Relaxed structures from a DFT study of the aqueous oxidation of the Ge-H bond of Ge(GeH3)F2-H (a cluster model of germanium) by H2O2; 3 further explicit waters

They can include metastable forms and fragments. Learned potentials proposed many of the starting structures.

The reactants' complex (2 F, 2 Ge, 12 H and 5 O atoms, singlet), relaxed in B3LYP-D4 in a continuum of water:
21
pbc="F F F"
F -2.364 2.616 1.663
Ge -0.878 1.624 1.306
F -1.562 0.911 -0.214
Ge -0.809 -0.033 3.096
H 0.087 2.728 0.864
O 1.464 -0.973 0.596
O 1.274 0.453 0.556
O -0.759 -1.608 -0.826
O 0.475 -0.982 -3.219
O 1.908 0.968 -1.956
H -1.205 -1.382 2.483
H -1.826 0.416 4.156
H 0.615 -0.065 3.664
H 0.65 -1.316 0.139
H 1.036 -1.711 -3.526
H -1.247 -0.784 -0.619
H -1.356 -2.339 -0.604
H 1.407 0.292 -2.481
H 0.001 -1.336 -2.431
H 1.569 1.826 -2.255
H 1.52 0.695 -0.391

The products' complex (2 F, 2 Ge, 12 H and 5 O atoms, singlet), relaxed in B3LYP-D4 in a continuum of water:
21
pbc="F F F"
F -1.038 2.657 -2.131
Ge -0.525 1.535 -0.845
F -2.162 1.061 -0.289
Ge 0.833 2.545 0.925
H -2.118 -0.596 0.904
O 0.81 -1.251 1.824
O -1.81 -1.507 1.049
O 0.017 0.132 -1.786
O -1.573 -2.147 -1.633
O 2.089 -0.989 -0.559
H 0.506 4.04 0.896
H 2.283 2.235 0.548
H 0.388 1.858 2.218
H 0.864 -0.419 2.32
H -0.147 -1.333 1.573
H 0.838 -0.276 -1.375
H -1.018 -1.348 -1.791
H -1.005 -2.897 -1.868
H -1.741 -1.864 0.13
H 1.688 -1.075 0.346
H 2.822 -0.363 -0.455

An intermediate (2 F, 2 Ge, 12 H and 5 O atoms, singlet), relaxed in B3LYP-D4 in a continuum of water:
21
pbc="F F F"
F 0.54 -0.896 -1.528
Ge 0.143 -2.15 -0.286
F -0.245 -3.428 -1.53
Ge -1.987 -1.716 0.813
H 1.474 -2.689 0.242
O 0.555 3.094 0.365
O -0.438 2.082 0.632
O 2.739 1.504 0.006
O 0.927 -0.236 1.184
O -1.08 1.315 -1.841
H -1.776 -1.939 2.316
H -2.369 -0.261 0.516
H -3.026 -2.695 0.246
H 2.297 0.723 0.408
H -0.763 1.841 -0.285
H 1.382 2.56 0.204
H 2.866 1.268 -0.926
H 0.967 -0.463 2.126
H 0.354 0.568 1.119
H -0.559 0.486 -1.841
H -2.002 1.032 -1.939

An intermediate (2 F, 2 Ge, 12 H and 5 O atoms, singlet), relaxed in B3LYP-D4 in a continuum of water:
21
pbc="F F F"
F 2.306 -0.246 -0.786
Ge 0.981 1.037 -1.388
F -0.523 2.015 -2.171
Ge 0.528 1.955 0.823
H 1.909 1.52 -2.508
O -1.228 -0.383 -2.538
O 0.038 -0.559 -1.854
O 1.758 -1.81 1.268
O -0.55 -1.978 0.188
O -2.33 -0.706 1.562
H 1.168 1.084 1.915
H 1.097 3.384 0.891
H -0.998 2.015 1.02
H -1.306 0.604 -2.562
H -3.23 -0.851 1.226
H 0.331 -1.963 0.722
H 1.749 -1.276 2.079
H -1.257 -1.476 0.726
H -0.346 -1.419 -0.651
H 2.085 -1.197 0.561
H -2.182 0.252 1.478
